Relaxed structures from a DFT study of atomic H adsorbed on Co(0001), with a full layer of H in fcc hollows

They can include metastable forms and reference structures, such as a clean host or a free molecule. Learned potentials proposed many of the starting structures, and made any amorphous part.

A slab (Co64H17, net moment 98.1 μB), relaxed in rev-vdW-DF2 with the first 32 atoms held:
81
Lattice="9.8918 0 0 -4.9459 8.5665 0 0 0 24.0936" pbc="T T F"
Co 0 1.428 5.02
Co 2.473 1.428 5.02
Co 4.946 1.428 5.02
Co 7.419 1.428 5.02
Co -1.237 3.569 5.02
Co 1.237 3.569 5.02
Co 3.709 3.569 5.02
Co 6.182 3.569 5.02
Co -2.473 5.711 5.02
Co 0 5.711 5.02
Co 2.473 5.711 5.02
Co 4.946 5.711 5.02
Co -3.709 7.853 5.02
Co -1.237 7.853 5.02
Co 1.237 7.853 5.02
Co 3.709 7.853 5.02
Co 1.237 0.714 7.028
Co 3.709 0.714 7.028
Co 6.182 0.714 7.028
Co 8.656 0.714 7.028
Co 0 2.855 7.028
Co 2.473 2.855 7.028
Co 4.946 2.855 7.028
Co 7.419 2.855 7.028
Co -1.237 4.997 7.028
Co 1.237 4.997 7.028
Co 3.709 4.997 7.028
Co 6.182 4.997 7.028
Co -2.473 7.139 7.028
Co 0 7.139 7.028
Co 2.473 7.139 7.028
Co 4.946 7.139 7.028
Co -0.033 1.411 9.019
Co 2.5 1.412 9.02
Co 7.413 1.427 9.049
Co -1.242 3.572 9.05
Co 1.235 3.606 9.019
Co 3.711 3.573 9.05
Co 6.18 3.57 9.047
Co -2.475 5.712 9.047
Co -0.003 5.716 9.049
Co 2.471 5.716 9.049
Co 4.944 5.712 9.047
Co -3.711 7.85 9.05
Co 1.234 7.854 9.047
Co 3.704 7.852 9.049
Co 4.946 1.427 9.05
Co -1.236 7.852 9.05
H 1.234 2.143 9.992
Co 3.714 0.712 11.035
Co 6.178 0.715 11.029
Co 8.642 0.711 11.035
Co 4.944 2.857 11.028
Co 7.416 2.857 11.027
Co -1.24 4.999 11.028
Co 1.233 5.009 11.035
Co 3.707 4.999 11.026
Co 6.18 4.998 11.025
Co -2.476 7.139 11.028
Co -0.002 7.141 11.029
Co 2.468 7.141 11.028
Co 4.942 7.139 11.026
Co 1.234 0.699 11.069
Co -0.016 2.865 11.068
Co 2.484 2.866 11.069
H 6.176 2.145 11.949
H 4.942 4.288 11.947
H 7.413 4.288 11.947
H -1.242 6.427 11.949
H 3.703 6.429 11.947
H 6.176 6.425 11.947
H 4.945 0 11.958
H 7.406 -0.001 11.958
H 1.23 2.146 12.021
H 3.708 2.152 11.966
H 8.647 2.151 11.965
H -0.013 4.287 11.965
H 2.475 4.287 11.964
H 1.23 6.437 11.958
H -2.483 8.563 11.966
H 4.944 8.562 11.964

A slab (Co64H17, net moment 100.1 μB), relaxed in vdW-DF2 with the first 32 atoms held:
81
Lattice="10.2031 0 0 -5.1016 8.8362 0 0 0 24.852" pbc="T T F"
Co 0 1.472 5.178
Co 2.55 1.472 5.178
Co 5.102 1.472 5.178
Co 7.652 1.472 5.178
Co -1.276 3.681 5.178
Co 1.276 3.681 5.178
Co 3.826 3.681 5.178
Co 6.377 3.681 5.178
Co -2.55 5.891 5.178
Co 0 5.891 5.178
Co 2.55 5.891 5.178
Co 5.102 5.891 5.178
Co -3.826 8.1 5.178
Co -1.276 8.1 5.178
Co 1.276 8.1 5.178
Co 3.826 8.1 5.178
Co 1.276 0.736 7.25
Co 3.826 0.736 7.25
Co 6.377 0.736 7.25
Co 8.928 0.736 7.25
Co 0 2.945 7.25
Co 2.55 2.945 7.25
Co 5.102 2.945 7.25
Co 7.652 2.945 7.25
Co -1.276 5.155 7.25
Co 1.276 5.155 7.25
Co 3.826 5.155 7.25
Co 6.377 5.155 7.25
Co -2.55 7.363 7.25
Co 0 7.363 7.25
Co 2.55 7.363 7.25
Co 5.102 7.363 7.25
Co -0.038 1.454 9.302
Co 2.582 1.455 9.303
Co 5.102 1.472 9.337
Co 7.646 1.472 9.337
Co -1.283 3.686 9.337
Co 1.274 3.724 9.302
Co 3.829 3.687 9.337
Co 6.374 3.683 9.334
Co -2.553 5.892 9.334
Co -0.003 5.896 9.337
Co 2.548 5.896 9.337
Co 5.099 5.892 9.333
Co -3.829 8.095 9.337
Co -1.275 8.099 9.337
Co 1.272 8.102 9.335
Co 3.82 8.099 9.337
H 1.274 2.21 10.271
Co 1.271 0.73 11.427
Co 3.831 0.734 11.39
Co 6.372 0.737 11.384
Co 8.913 0.734 11.391
Co 5.098 2.948 11.381
Co 7.648 2.947 11.38
Co -0.011 2.952 11.425
Co 2.554 2.953 11.427
Co -1.279 5.157 11.381
Co 1.271 5.168 11.391
Co 3.822 5.157 11.38
Co 6.373 5.157 11.377
Co -2.555 7.365 11.381
Co -0.003 7.366 11.384
Co 2.544 7.367 11.383
Co 5.097 7.365 11.38
H 2.534 0 12.291
H 5.1 0.001 12.286
H 7.637 0 12.287
H -1.283 2.221 12.291
H 3.819 2.224 12.291
H 6.368 2.214 12.274
H -0.015 4.418 12.291
H 2.552 4.418 12.291
H 5.097 4.424 12.271
H 7.642 4.425 12.27
H -1.283 6.632 12.274
H 1.267 6.641 12.287
H 3.817 6.633 12.273
H 6.369 6.628 12.271
H -5.101 8.835 12.291
H 1.267 2.214 12.364

A slab (Co64H17, net moment 103.5 μB), relaxed in RPBE with the first 32 atoms held:
81
Lattice="10.0524 0 0 -5.0262 8.7056 0 0 0 24.4848" pbc="T T F"
Co 0 1.451 5.101
Co 2.513 1.451 5.101
Co 5.027 1.451 5.101
Co 7.539 1.451 5.101
Co -1.257 3.627 5.101
Co 1.257 3.627 5.101
Co 3.77 3.627 5.101
Co 6.282 3.627 5.101
Co -2.513 5.804 5.101
Co 0 5.804 5.101
Co 2.513 5.804 5.101
Co 5.026 5.804 5.101
Co -3.77 7.98 5.101
Co -1.257 7.98 5.101
Co 1.257 7.98 5.101
Co 3.77 7.98 5.101
Co 1.257 0.725 7.142
Co 3.77 0.725 7.142
Co 6.282 0.725 7.142
Co 8.796 0.725 7.142
Co 0 2.901 7.142
Co 2.513 2.901 7.142
Co 5.027 2.901 7.142
Co 7.539 2.901 7.142
Co -1.257 5.079 7.142
Co 1.257 5.079 7.142
Co 3.77 5.079 7.142
Co 6.282 5.079 7.142
Co -2.513 7.255 7.142
Co 0 7.255 7.142
Co 2.513 7.255 7.142
Co 5.027 7.255 7.142
Co -0.035 1.437 9.173
Co 2.537 1.437 9.174
Co 5.024 1.452 9.204
Co 7.53 1.452 9.204
Co -1.266 3.633 9.205
Co 3.769 3.633 9.205
Co 6.277 3.63 9.202
Co 1.252 3.665 9.173
Co -2.518 5.807 9.202
Co -0.005 5.81 9.204
Co 2.508 5.811 9.204
Co 5.021 5.807 9.203
Co -3.775 7.978 9.205
Co -1.259 7.98 9.204
Co 1.251 7.983 9.203
Co 3.762 7.98 9.204
H 1.253 2.179 10.16
Co 3.77 0.726 11.227
Co 6.275 0.728 11.223
Co 8.779 0.725 11.229
Co 5.019 2.906 11.221
Co 7.531 2.905 11.219
Co -1.264 5.083 11.22
Co 1.249 5.092 11.229
Co 3.762 5.083 11.221
Co 6.276 5.082 11.218
Co -2.521 7.257 11.221
Co -0.006 7.259 11.223
Co 2.503 7.26 11.222
Co 5.018 7.258 11.221
Co 1.249 0.719 11.261
Co -0.017 2.912 11.259
Co 2.515 2.912 11.261
H 2.498 0 12.139
H 5.023 0.001 12.134
H 7.523 0.001 12.136
H 3.762 2.19 12.139
H 6.272 2.181 12.125
H 8.786 2.189 12.14
H -0.017 4.356 12.14
H 2.513 4.355 12.142
H 5.019 4.359 12.123
H 7.528 4.361 12.121
H -1.266 6.535 12.125
H 1.247 6.543 12.136
H 3.759 6.536 12.126
H 6.273 6.532 12.123
H 5.024 8.704 12.142
H 1.246 2.183 12.204
